Relaxed structures from a DFT study of COH adsorbed on Ni/Si-terminated NiSi(010) (axes b < a < c)

They can include metastable forms and reference structures, such as a clean host or a free molecule. Learned potentials proposed many of the starting structures, and made any amorphous part.

A slab (CHNi40OSi40), relaxed in rev-vdW-DF2 with the first 32 atoms held:
83
Lattice="11.2008 0 0 -5.6004 10.3126 0 0 0 22.5" pbc="T T F"
Ni 1.742 0.04 6
Ni 7.342 0.04 6
Si -0.473 0.931 6
Si 5.128 0.931 6
Ni 1.058 2.618 6
Ni 6.659 2.618 6
Si 3.273 3.509 6
Si 8.873 3.509 6
Ni 1.742 5.196 6
Ni 7.343 5.196 6
Si -0.473 6.087 6
Si 5.128 6.087 6
Ni 1.058 7.774 6
Ni 6.659 7.774 6
Si -2.328 8.666 6
Si 3.273 8.666 6
Si 2.328 1.647 7.682
Si 7.928 1.647 7.682
Ni -1.058 2.538 7.682
Ni 4.542 2.538 7.682
Si 0.473 4.225 7.682
Si 6.073 4.225 7.682
Ni -1.742 5.117 7.682
Ni 3.858 5.117 7.682
Si -3.273 6.803 7.682
Si 2.328 6.803 7.682
Ni -1.058 7.695 7.682
Ni 4.542 7.695 7.682
Si 0.473 9.382 7.682
Si 6.073 9.382 7.682
Ni -1.742 10.273 7.682
Ni 3.858 10.273 7.682
Si -0.441 0.903 9.329
Ni 1.066 2.631 9.34
Si 3.266 3.522 9.349
Si 8.847 3.536 9.32
Ni 1.745 5.216 9.345
Si 5.125 6.093 9.35
Ni 6.657 7.775 9.34
Ni 1.748 0.043 9.38
Ni 7.342 0.052 9.372
Si 5.124 0.945 9.369
Ni 6.661 2.632 9.393
Ni 7.338 5.21 9.373
Si -0.48 6.097 9.365
Ni 1.046 7.789 9.353
Si -2.333 8.67 9.355
Si 3.259 8.675 9.351
Ni -1.044 2.536 10.863
Si 8.012 1.657 11.038
Ni 4.509 2.553 11.044
Si 0.46 4.244 11.009
Si 6.038 4.243 11.044
Ni 3.859 5.13 11.037
Si 2.319 6.8 11.038
Ni -1.099 7.704 11.045
Ni 4.516 7.685 11.018
Si 6.056 9.34 11.022
Si 0.445 9.369 11.037
Ni 3.898 10.271 11.047
Si 2.313 1.661 11.052
Ni -1.72 5.113 11.064
Si -3.277 6.796 11.056
Ni -1.751 10.287 11.053
Ni 7.353 0.066 12.541
Ni 6.697 2.663 12.51
Ni 1.659 0.091 12.561
Si 5.246 0.938 12.631
Ni 0.959 2.67 12.564
Si 3.111 3.496 12.647
Ni 7.364 5.193 12.581
Ni 1.707 5.252 12.585
Ni 1.047 7.809 12.584
Ni 6.646 7.805 12.598
Si 8.883 3.43 12.705
Si -0.419 6.082 12.688
Si 5.222 6.053 12.683
Si 3.183 8.618 12.661
Si -2.447 8.679 12.678
Si -0.493 0.915 12.762
C -0.971 2.49 13.679
O -0.649 2.883 14.955
H 0.072 2.32 15.304

A slab (CHNi40OSi40), relaxed in rev-vdW-DF2 with the first 32 atoms held:
83
Lattice="11.2008 0 0 -5.6004 10.3126 0 0 0 22.5" pbc="T T F"
Ni 1.742 0.04 6
Ni 7.342 0.04 6
Si -0.473 0.931 6
Si 5.128 0.931 6
Ni 1.058 2.618 6
Ni 6.659 2.618 6
Si 3.273 3.509 6
Si 8.873 3.509 6
Ni 1.742 5.196 6
Ni 7.343 5.196 6
Si -0.473 6.087 6
Si 5.128 6.087 6
Ni 1.058 7.774 6
Ni 6.659 7.774 6
Si -2.328 8.666 6
Si 3.273 8.666 6
Si 2.328 1.647 7.682
Si 7.928 1.647 7.682
Ni -1.058 2.538 7.682
Ni 4.542 2.538 7.682
Si 0.473 4.225 7.682
Si 6.073 4.225 7.682
Ni -1.742 5.117 7.682
Ni 3.858 5.117 7.682
Si -3.273 6.803 7.682
Si 2.328 6.803 7.682
Ni -1.058 7.695 7.682
Ni 4.542 7.695 7.682
Si 0.473 9.382 7.682
Si 6.073 9.382 7.682
Ni -1.742 10.273 7.682
Ni 3.858 10.273 7.682
Ni 1.747 0.049 9.342
Si -0.444 0.934 9.339
Ni 1.064 2.639 9.342
Si 8.859 3.518 9.328
Ni 1.764 5.207 9.342
Ni 7.342 5.195 9.336
Si -0.454 6.104 9.345
Si -2.339 8.664 9.35
Ni 7.335 0.047 9.389
Si 5.123 0.95 9.352
Ni 6.65 2.627 9.369
Si 3.288 3.51 9.37
Si 5.135 6.09 9.357
Ni 1.061 7.791 9.372
Ni 6.66 7.789 9.38
Si 3.27 8.668 9.362
Si 2.304 1.657 11.033
Si 7.975 1.672 11.021
Ni -1.054 2.564 10.974
Si 0.481 4.241 11.016
Ni -1.713 5.112 11.001
Si -3.265 6.756 11.01
Si 2.357 6.781 11.036
Ni 4.56 7.697 11.047
Si 0.409 9.383 11.04
Ni -1.764 10.283 10.975
Ni 3.893 10.283 11.009
Ni 4.508 2.527 11.097
Si 6.073 4.206 11.051
Ni 3.896 5.114 11.052
Ni -1.098 7.695 11.053
Si 6.092 9.405 11.066
Ni 7.368 0.07 12.496
Ni 1.05 7.792 12.537
Ni 1.713 0.1 12.645
Si -0.429 0.961 12.649
Ni 6.692 2.634 12.584
Ni 1.035 2.686 12.572
Ni 1.724 5.239 12.589
Ni 7.369 5.21 12.584
Ni 6.73 7.811 12.561
Si 3.176 8.634 12.637
Si 5.238 0.872 12.696
Si 3.182 3.516 12.708
Si 8.834 3.471 12.681
Si -0.416 6.048 12.674
Si 5.249 6.077 12.679
Si -2.325 8.579 12.773
C -1.793 10.232 13.489
O 2.929 0.478 14.427
H 3.082 1.455 14.49

A slab (CHNi40OSi40), relaxed in rev-vdW-DF2 with the first 32 atoms held:
83
Lattice="11.2008 0 0 -5.6004 10.3126 0 0 0 22.5" pbc="T T F"
Ni 1.742 0.04 6
Ni 7.342 0.04 6
Si -0.473 0.931 6
Si 5.128 0.931 6
Ni 1.058 2.618 6
Ni 6.659 2.618 6
Si 3.273 3.509 6
Si 8.873 3.509 6
Ni 1.742 5.196 6
Ni 7.343 5.196 6
Si -0.473 6.087 6
Si 5.128 6.087 6
Ni 1.058 7.774 6
Ni 6.659 7.774 6
Si -2.328 8.666 6
Si 3.273 8.666 6
Si 2.328 1.647 7.682
Si 7.928 1.647 7.682
Ni -1.058 2.538 7.682
Ni 4.542 2.538 7.682
Si 0.473 4.225 7.682
Si 6.073 4.225 7.682
Ni -1.742 5.117 7.682
Ni 3.858 5.117 7.682
Si -3.273 6.803 7.682
Si 2.328 6.803 7.682
Ni -1.058 7.695 7.682
Ni 4.542 7.695 7.682
Si 0.473 9.382 7.682
Si 6.073 9.382 7.682
Ni -1.742 10.273 7.682
Ni 3.858 10.273 7.682
Ni 7.346 0.06 9.344
Si -0.474 0.938 9.348
Ni 1.056 2.619 9.338
Si -0.443 6.061 9.332
Ni 1.065 7.788 9.342
Si -2.353 8.691 9.32
Si 3.264 8.677 9.35
Ni 1.738 0.053 9.371
Si 5.123 0.943 9.36
Ni 6.647 2.634 9.351
Si 3.268 3.513 9.358
Si 8.86 3.519 9.352
Ni 1.748 5.2 9.382
Ni 7.342 5.208 9.374
Si 5.125 6.1 9.369
Ni 6.662 7.788 9.392
Ni -1.042 7.695 10.869
Si 7.913 1.643 11.038
Ni -1.088 2.527 11.021
Ni 4.502 2.542 11.049
Si 0.454 4.181 11.021
Si 6.046 4.207 11.038
Si -3.19 6.812 11.039
Ni 4.51 7.711 11.042
Si 0.461 9.405 11.011
Si 6.04 9.401 11.043
Ni 3.859 10.289 11.033
Si 2.322 1.64 11.053
Ni -1.703 5.116 11.052
Ni 3.849 5.129 11.053
Si 2.312 6.818 11.056
Ni -1.72 10.272 11.053
Ni 7.353 5.221 12.54
Ni 6.694 7.819 12.509
Ni 1.764 0.041 12.584
Ni 7.304 0.097 12.591
Ni 1.046 2.648 12.599
Ni 6.646 2.65 12.589
Ni 1.656 5.243 12.556
Si 5.246 6.093 12.627
Ni 0.963 7.83 12.569
Si 3.118 8.66 12.644
Si -0.379 0.896 12.684
Si 5.171 0.92 12.705
Si 3.155 3.519 12.68
Si 8.782 3.461 12.663
Si -2.324 8.595 12.692
Si -0.496 6.068 12.765
C -0.974 7.651 13.661
O -0.506 7.95 14.921
H -0.712 8.884 15.133

A slab (CHNi40OSi40), relaxed in rev-vdW-DF2 with the first 32 atoms held:
83
Lattice="11.2008 0 0 -5.6004 10.3126 0 0 0 22.5" pbc="T T F"
Ni 1.742 0.04 6
Ni 7.342 0.04 6
Si -0.473 0.931 6
Si 5.128 0.931 6
Ni 1.058 2.618 6
Ni 6.659 2.618 6
Si 3.273 3.509 6
Si 8.873 3.509 6
Ni 1.742 5.196 6
Ni 7.343 5.196 6
Si -0.473 6.087 6
Si 5.128 6.087 6
Ni 1.058 7.774 6
Ni 6.659 7.774 6
Si -2.328 8.666 6
Si 3.273 8.666 6
Si 2.328 1.647 7.682
Si 7.928 1.647 7.682
Ni -1.058 2.538 7.682
Ni 4.542 2.538 7.682
Si 0.473 4.225 7.682
Si 6.073 4.225 7.682
Ni -1.742 5.117 7.682
Ni 3.858 5.117 7.682
Si -3.273 6.803 7.682
Si 2.328 6.803 7.682
Ni -1.058 7.695 7.682
Ni 4.542 7.695 7.682
Si 0.473 9.382 7.682
Si 6.073 9.382 7.682
Ni -1.742 10.273 7.682
Ni 3.858 10.273 7.682
Si 8.856 3.501 9.341
Ni 7.341 5.199 9.344
Si -0.439 6.08 9.334
Si 5.138 6.088 9.345
Ni 6.63 7.799 9.323
Si -2.349 8.691 9.332
Ni 7.343 0.049 9.359
Ni 1.744 0.059 9.38
Si 5.13 0.932 9.371
Si -0.465 0.952 9.355
Ni 1.067 2.635 9.377
Ni 6.656 2.629 9.366
Si 3.286 3.508 9.368
Ni 1.754 5.191 9.384
Ni 1.064 7.784 9.355
Si 3.278 8.683 9.351
Ni -1.081 7.678 10.938
Si 7.929 1.63 11.044
Ni -1.077 2.555 11.038
Ni -1.744 5.131 10.958
Ni 3.907 5.116 11.039
Si -3.304 6.829 10.963
Si 2.372 6.804 11.003
Ni 4.526 7.687 11.033
Si 0.471 9.339 11.044
Si 6.055 9.367 11.041
Ni 3.876 10.284 11.034
Si 2.361 1.644 11.06
Ni 4.546 2.547 11.058
Si 6.126 4.235 11.082
Si 0.404 4.274 11.053
Ni -1.705 10.258 11.07
Ni 1.762 0.043 12.568
Ni 7.336 0.041 12.575
Si -0.346 0.919 12.638
Ni 6.669 2.643 12.595
Ni 1.068 2.698 12.556
Ni 1.725 5.269 12.56
Ni 7.518 5.298 12.644
Ni 1.06 7.683 12.591
Ni 6.66 7.811 12.566
Si 5.222 0.903 12.689
Si 8.797 3.43 12.684
Si 3.202 3.538 12.678
Si 5.284 6.041 12.667
Si -2.384 8.583 12.73
Si 3.182 8.638 12.667
Si -1.345 6.348 12.901
C 0.396 6.114 13.629
O 0.527 6.158 14.985
H 1.476 6.132 15.226
